Relaxed structures from a DFT study of Ag substituting for Al at the (101)[010] symmetric tilt grain boundary in θ-CuAl2

They can include metastable forms and reference structures, such as a clean host or a free molecule. Learned potentials proposed many of the starting structures, and made any amorphous part.

A slab (1 Ag, 111 Al and 56 Cu atoms), relaxed in r2SCAN with the first 28 atoms held:
168
Lattice="9.0021 -3.8423 0 6.0014 7.6847 0 0 0 38.04" pbc="T T F"
Cu 5.957 0.001 16.125
Cu 11.958 0.001 16.125
Cu 8.958 3.843 16.125
Cu 14.96 3.843 16.125
Al 8.061 -1.443 16.526
Al 5.061 2.399 16.526
Al 11.062 2.399 16.526
Al 8.061 6.241 16.526
Cu 6.03 -1.553 18.077
Al 4.078 0.04 18.078
Al 10.079 0.041 18.078
Al 1.004 0.894 18.084
Al 7.005 0.895 18.084
Cu 3.03 2.289 18.077
Cu 9.031 2.29 18.077
Al 7.079 3.883 18.078
Al 13.08 3.883 18.078
Al 4.005 4.737 18.084
Al 10.006 4.737 18.084
Cu 6.03 6.132 18.077
Al 8.042 -1.456 19.645
Al 5.041 2.386 19.645
Al 11.043 2.386 19.645
Al 8.042 6.228 19.645
Cu 5.951 -0.002 20.035
Cu 11.953 -0.001 20.035
Cu 8.952 3.841 20.035
Cu 14.954 3.84 20.035
Al 7.314 -2.097 6.497
Al 4.314 1.746 6.497
Al 10.315 1.745 6.498
Al 7.315 5.589 6.498
Cu 5.97 -0.025 6.761
Cu 11.971 -0.024 6.761
Cu 8.97 3.818 6.762
Cu 14.971 3.818 6.762
Al 3.992 -1.567 7.144
Al 9.993 -1.567 7.144
Al 6.992 2.275 7.145
Al 12.994 2.276 7.145
Al 2.01 -0.077 8.304
Al 8.011 -0.078 8.304
Al 5.011 3.765 8.303
Al 11.012 3.765 8.304
Cu 5.997 -1.618 8.653
Cu 2.996 2.224 8.653
Cu 8.998 2.224 8.653
Cu 5.997 6.066 8.653
Al 8.015 -3.143 9.006
Al 5.014 0.699 9.005
Al 11.016 0.699 9.006
Al 8.015 4.542 9.007
Al 3.955 -1.642 10.179
Al 9.956 -1.643 10.178
Al 6.955 2.2 10.179
Al 12.957 2.2 10.179
Cu 2.979 0.692 10.528
Cu 8.98 0.692 10.529
Cu 5.979 4.534 10.528
Cu 11.981 4.534 10.529
Al 6.945 -0.802 10.855
Al 3.944 3.04 10.855
Al 9.945 3.041 10.855
Al 6.944 6.883 10.855
Al 8.027 -3.155 12.045
Al 5.026 0.687 12.044
Al 11.028 0.687 12.045
Al 8.027 4.53 12.044
Cu 2.982 -0.811 12.396
Cu 8.984 -0.811 12.396
Cu 5.983 3.031 12.396
Cu 11.984 3.031 12.396
Al 2.024 1.538 12.72
Al 8.025 1.538 12.72
Al 5.025 5.381 12.72
Al 11.025 5.381 12.72
Al 6.939 -0.813 13.909
Al 3.938 3.029 13.908
Al 9.94 3.029 13.909
Al 6.939 6.871 13.909
Cu 8.982 -2.309 14.27
Cu 5.982 1.533 14.27
Cu 11.983 1.533 14.27
Cu 8.982 5.376 14.27
Al 3.948 0.021 14.59
Al 9.95 0.021 14.591
Al 6.949 3.864 14.591
Al 12.951 3.863 14.591
Al 2.082 1.533 15.72
Al 8.084 1.532 15.72
Al 5.082 5.375 15.72
Al 11.084 5.375 15.719
Al 2.08 1.533 20.449
Al 8.082 1.533 20.45
Al 5.081 5.375 20.45
Al 11.082 5.375 20.45
Al 3.946 0.029 21.572
Al 9.95 0.028 21.576
Al 6.947 3.871 21.576
Al 12.949 3.871 21.577
Cu 8.985 -2.309 21.894
Cu 5.982 1.533 21.891
Cu 11.985 1.532 21.895
Cu 8.985 5.376 21.896
Al 6.946 -0.812 22.248
Al 6.948 6.875 22.249
Al 3.943 3.03 22.251
Al 9.949 3.031 22.252
Al 2.039 1.531 23.433
Al 8.04 1.532 23.431
Al 5.039 5.375 23.432
Al 11.045 5.372 23.432
Cu 2.994 -0.812 23.773
Cu 8.995 -0.815 23.776
Cu 5.991 3.028 23.772
Cu 11.999 3.027 23.777
Al 8.045 -3.161 24.119
Al 5.043 0.683 24.118
Al 11.047 0.68 24.123
Al 8.035 4.53 24.119
Al 6.959 -0.812 25.307
Al 3.954 3.028 25.314
Al 9.958 3.035 25.298
Al 6.957 6.875 25.317
Cu 2.998 0.685 25.637
Cu 9.002 0.689 25.636
Cu 5.982 4.536 25.634
Cu 12.004 4.524 25.643
Al 3.97 -1.655 25.979
Al 9.97 -1.65 25.992
Al 6.946 2.187 25.979
Al 12.948 2.177 25.999
Al 8.033 4.557 27.142
Al 8.057 -3.153 27.177
Al 5.048 0.684 27.178
Al 11.035 0.687 27.21
Cu 6.019 -1.668 27.507
Cu 3.018 2.17 27.514
Cu 8.98 2.22 27.464
Cu 6.002 6.026 27.514
Al 8.055 -0.156 27.843
Al 2.043 -0.173 27.85
Al 5.051 3.678 27.852
Al 11.037 3.67 27.852
Al 9.99 -1.673 29.02
Al 3.992 -1.649 29.036
Al 6.988 2.169 29.027
Al 12.981 2.153 29.053
Cu 8.971 3.761 29.32
Cu 6.019 -0.152 29.369
Cu 3.059 3.664 29.398
Cu 5.998 7.544 29.387
Al 6.955 -2.472 29.739
Al 4.013 1.382 29.745
Ag 9.871 1.299 29.807
Al 6.972 5.237 29.753
Al 2.019 -0.088 30.894
Al 5.048 3.714 30.933
Al 10.974 3.651 30.856
Al 7.95 -0.156 31.01
Cu 9.02 -2.405 31.274
Cu 6.063 1.434 31.285
Cu 12.091 1.383 31.325
Cu 9.051 5.281 31.264
Al 10.766 -0.722 31.528
Al 4.709 -0.627 31.537
Al 7.793 3.151 31.513
Al 13.668 3.213 31.542

A slab (1 Ag, 111 Al and 56 Cu atoms), relaxed in r2SCAN with the first 28 atoms held:
168
Lattice="9.0021 -3.8423 0 6.0014 7.6847 0 0 0 38.04" pbc="T T F"
Cu 5.957 0.001 16.125
Cu 11.958 0.001 16.125
Cu 8.958 3.843 16.125
Cu 14.96 3.843 16.125
Al 8.061 -1.443 16.526
Al 5.061 2.399 16.526
Al 11.062 2.399 16.526
Al 8.061 6.241 16.526
Cu 6.03 -1.553 18.077
Al 4.078 0.04 18.078
Al 10.079 0.041 18.078
Al 1.004 0.894 18.084
Al 7.005 0.895 18.084
Cu 3.03 2.289 18.077
Cu 9.031 2.29 18.077
Al 7.079 3.883 18.078
Al 13.08 3.883 18.078
Al 4.005 4.737 18.084
Al 10.006 4.737 18.084
Cu 6.03 6.132 18.077
Al 8.042 -1.456 19.645
Al 5.041 2.386 19.645
Al 11.043 2.386 19.645
Al 8.042 6.228 19.645
Cu 5.951 -0.002 20.035
Cu 11.953 -0.001 20.035
Cu 8.952 3.841 20.035
Cu 14.954 3.84 20.035
Al 7.314 -2.097 6.497
Al 4.312 1.744 6.497
Al 10.317 1.747 6.498
Al 7.313 5.588 6.497
Cu 5.969 -0.025 6.762
Cu 11.971 -0.025 6.761
Cu 8.969 3.818 6.761
Cu 14.971 3.818 6.761
Al 3.99 -1.567 7.146
Al 9.993 -1.567 7.144
Al 6.991 2.275 7.146
Al 12.994 2.276 7.144
Al 2.009 -0.077 8.304
Al 8.011 -0.078 8.304
Al 5.01 3.765 8.303
Al 11.012 3.764 8.304
Cu 5.997 -1.619 8.654
Cu 2.996 2.224 8.653
Cu 8.997 2.224 8.652
Cu 5.997 6.066 8.653
Al 8.016 -3.143 9.007
Al 5.014 0.699 9.006
Al 11.016 0.7 9.006
Al 8.015 4.542 9.005
Al 3.954 -1.643 10.179
Al 9.957 -1.642 10.179
Al 6.955 2.199 10.179
Al 12.957 2.2 10.179
Cu 2.979 0.692 10.529
Cu 8.981 0.692 10.528
Cu 5.98 4.534 10.528
Cu 11.982 4.535 10.529
Al 6.945 -0.802 10.855
Al 3.944 3.041 10.855
Al 9.947 3.04 10.854
Al 6.944 6.883 10.855
Al 8.027 -3.155 12.045
Al 5.026 0.688 12.045
Al 11.029 0.687 12.044
Al 8.027 4.53 12.044
Cu 2.982 -0.811 12.395
Cu 8.985 -0.811 12.396
Cu 5.984 3.031 12.396
Cu 11.985 3.032 12.397
Al 2.025 1.539 12.721
Al 8.026 1.538 12.72
Al 5.025 5.38 12.72
Al 11.026 5.38 12.721
Al 6.94 -0.814 13.909
Al 3.939 3.029 13.909
Al 9.941 3.029 13.909
Al 6.94 6.871 13.909
Cu 8.983 -2.309 14.27
Cu 5.982 1.533 14.27
Cu 11.983 1.533 14.27
Cu 8.982 5.376 14.27
Al 3.948 0.021 14.59
Al 9.951 0.02 14.591
Al 6.949 3.864 14.591
Al 12.951 3.864 14.592
Al 2.083 1.532 15.72
Al 8.084 1.533 15.719
Al 5.083 5.375 15.719
Al 11.083 5.375 15.72
Al 8.084 1.533 20.45
Al 11.08 5.376 20.448
Al 2.076 1.535 20.451
Al 5.077 5.376 20.45
Al 3.945 0.029 21.575
Al 9.947 0.028 21.579
Al 6.946 3.871 21.572
Al 12.945 3.871 21.573
Cu 8.98 -2.306 21.896
Cu 5.982 1.534 21.889
Cu 11.98 1.534 21.895
Cu 8.982 5.378 21.892
Al 3.94 3.031 22.246
Al 6.943 6.878 22.249
Al 6.944 -0.81 22.251
Al 9.942 3.032 22.252
Al 2.033 1.538 23.436
Al 8.036 1.532 23.438
Al 5.032 5.374 23.427
Al 11.034 5.382 23.432
Cu 2.985 -0.809 23.773
Cu 8.987 -0.811 23.783
Cu 5.986 3.024 23.767
Cu 11.987 3.032 23.775
Al 8.032 -3.154 24.12
Al 5.027 0.69 24.115
Al 11.037 0.685 24.125
Al 8.033 4.526 24.11
Al 6.942 -0.798 25.311
Al 3.945 3.029 25.317
Al 9.942 3.034 25.306
Al 6.952 6.87 25.291
Cu 2.986 0.696 25.644
Cu 5.985 4.522 25.623
Cu 11.983 4.539 25.632
Cu 8.99 0.683 25.658
Al 9.956 -1.656 25.989
Al 3.951 -1.647 25.985
Al 6.948 2.184 25.983
Al 12.942 2.178 25.976
Al 8.03 -3.154 27.147
Al 5.032 0.703 27.174
Al 11.039 0.689 27.183
Al 8.038 4.529 27.155
Cu 6 -1.639 27.503
Cu 2.993 2.18 27.533
Cu 8.999 2.187 27.511
Cu 6.01 6.016 27.47
Al 2.033 -0.172 27.837
Al 5.049 3.673 27.845
Al 11.016 3.712 27.844
Al 8.058 -0.172 27.896
Al 12.965 2.205 28.941
Al 3.965 -1.651 29.039
Al 9.979 -1.69 29.085
Al 6.983 2.176 29.053
Cu 5.981 7.535 29.32
Cu 5.971 -0.119 29.372
Cu 3.024 3.736 29.363
Cu 8.978 3.718 29.369
Al 6.94 -2.474 29.699
Al 9.959 1.404 29.735
Al 6.969 5.243 29.71
Al 3.94 1.419 29.78
Al 1.944 -0.092 30.914
Al 4.996 3.782 30.897
Al 10.977 3.766 30.904
Al 7.921 -0.155 30.974
Cu 12.037 1.529 31.175
Cu 8.869 -2.493 31.262
Cu 6.011 1.462 31.282
Cu 9.009 5.304 31.274
Al 4.676 -0.621 31.537
Ag 10.533 -0.587 31.508
Al 13.789 3.073 31.502
Al 7.681 3.233 31.542

A slab (112 Al and 56 Cu atoms), relaxed in r2SCAN with the first 28 atoms held:
168
Lattice="9.0021 -3.8423 0 6.0014 7.6847 0 0 0 38.04" pbc="T T F"
Cu 5.957 0.001 16.125
Cu 11.958 0.001 16.125
Cu 8.958 3.843 16.125
Cu 14.96 3.843 16.125
Al 8.061 -1.443 16.526
Al 5.061 2.399 16.526
Al 11.062 2.399 16.526
Al 8.061 6.241 16.526
Cu 6.03 -1.553 18.077
Al 4.078 0.04 18.078
Al 10.079 0.041 18.078
Al 1.004 0.894 18.084
Al 7.005 0.895 18.084
Cu 3.03 2.289 18.077
Cu 9.031 2.29 18.077
Al 7.079 3.883 18.078
Al 13.08 3.883 18.078
Al 4.005 4.737 18.084
Al 10.006 4.737 18.084
Cu 6.03 6.132 18.077
Al 8.042 -1.456 19.645
Al 5.041 2.386 19.645
Al 11.043 2.386 19.645
Al 8.042 6.228 19.645
Cu 5.951 -0.002 20.035
Cu 11.953 -0.001 20.035
Cu 8.952 3.841 20.035
Cu 14.954 3.84 20.035
Al 7.316 -2.096 6.497
Al 4.315 1.747 6.497
Al 10.316 1.747 6.497
Al 7.316 5.589 6.497
Cu 5.97 -0.024 6.761
Cu 11.972 -0.024 6.761
Cu 8.971 3.818 6.761
Cu 14.973 3.818 6.761
Al 3.993 -1.566 7.144
Al 9.994 -1.566 7.144
Al 6.993 2.276 7.144
Al 12.995 2.276 7.144
Al 2.011 -0.077 8.304
Al 8.012 -0.077 8.304
Al 5.011 3.765 8.304
Al 11.013 3.765 8.304
Cu 5.998 -1.618 8.653
Cu 2.997 2.224 8.653
Cu 8.999 2.224 8.653
Cu 5.998 6.067 8.653
Al 8.016 -3.143 9.006
Al 5.015 0.7 9.006
Al 11.017 0.7 9.006
Al 8.016 4.542 9.006
Al 3.955 -1.642 10.178
Al 9.957 -1.642 10.178
Al 6.956 2.2 10.178
Al 12.958 2.2 10.178
Cu 2.98 0.692 10.528
Cu 8.981 0.692 10.528
Cu 5.98 4.535 10.528
Cu 11.982 4.535 10.528
Al 6.945 -0.801 10.855
Al 3.945 3.041 10.855
Al 9.946 3.041 10.855
Al 6.945 6.883 10.855
Al 8.027 -3.155 12.045
Al 5.027 0.687 12.045
Al 11.028 0.687 12.045
Al 8.027 4.53 12.045
Cu 2.983 -0.811 12.396
Cu 8.984 -0.811 12.396
Cu 5.984 3.031 12.396
Cu 11.985 3.031 12.396
Al 2.024 1.538 12.72
Al 8.026 1.538 12.72
Al 5.025 5.381 12.72
Al 11.026 5.381 12.72
Al 6.94 -0.813 13.909
Al 3.939 3.029 13.909
Al 9.94 3.029 13.909
Al 6.94 6.871 13.909
Cu 8.983 -2.309 14.27
Cu 5.982 1.533 14.27
Cu 11.983 1.533 14.27
Cu 8.983 5.376 14.27
Al 3.949 0.021 14.591
Al 9.95 0.021 14.591
Al 6.95 3.863 14.591
Al 12.951 3.863 14.591
Al 2.083 1.532 15.72
Al 8.084 1.532 15.72
Al 5.083 5.375 15.72
Al 11.085 5.375 15.72
Al 2.079 1.533 20.45
Al 8.08 1.533 20.45
Al 5.079 5.375 20.451
Al 11.081 5.376 20.45
Al 3.946 0.029 21.576
Al 9.948 0.029 21.576
Al 6.947 3.871 21.576
Al 12.948 3.871 21.576
Cu 8.983 -2.308 21.893
Cu 5.983 1.534 21.893
Cu 11.984 1.534 21.894
Cu 8.983 5.376 21.894
Al 6.944 -0.811 22.25
Al 3.943 3.031 22.25
Al 9.944 3.032 22.25
Al 6.944 6.874 22.25
Al 2.035 1.533 23.434
Al 8.037 1.533 23.434
Al 5.036 5.375 23.434
Al 11.038 5.375 23.434
Cu 2.989 -0.814 23.776
Cu 8.99 -0.814 23.776
Cu 5.989 3.029 23.776
Cu 11.991 3.029 23.776
Al 8.038 -3.157 24.121
Al 5.037 0.686 24.121
Al 11.039 0.685 24.122
Al 8.038 4.528 24.121
Al 6.953 -0.807 25.312
Al 3.953 3.035 25.312
Al 9.954 3.035 25.313
Al 6.953 6.877 25.312
Cu 2.991 0.691 25.639
Cu 8.993 0.691 25.639
Cu 5.992 4.533 25.639
Cu 11.994 4.533 25.639
Al 3.956 -1.652 25.988
Al 9.957 -1.652 25.987
Al 6.957 2.19 25.987
Al 12.958 2.19 25.987
Al 8.045 -3.146 27.167
Al 5.045 0.696 27.168
Al 11.046 0.696 27.168
Al 8.045 4.538 27.168
Cu 6.007 -1.655 27.508
Cu 3.006 2.187 27.508
Cu 9.008 2.187 27.509
Cu 6.007 6.03 27.508
Al 2.039 -0.155 27.85
Al 8.04 -0.154 27.85
Al 5.039 3.688 27.85
Al 11.041 3.688 27.851
Al 3.98 -1.653 29.035
Al 9.981 -1.654 29.035
Al 6.98 2.189 29.035
Al 12.982 2.189 29.034
Cu 5.996 -0.124 29.373
Cu 2.994 3.718 29.373
Cu 8.996 3.717 29.374
Cu 5.996 7.561 29.372
Al 6.98 -2.429 29.733
Al 3.978 1.413 29.733
Al 9.979 1.413 29.734
Al 6.979 5.255 29.733
Al 1.999 -0.081 30.887
Al 8 -0.08 30.888
Al 5 3.762 30.887
Al 11.003 3.762 30.886
Cu 9.024 -2.378 31.27
Cu 6.023 1.464 31.269
Cu 12.025 1.464 31.269
Cu 9.024 5.306 31.269
Al 4.679 -0.602 31.535
Al 10.681 -0.603 31.535
Al 7.679 3.24 31.535
Al 13.682 3.24 31.534
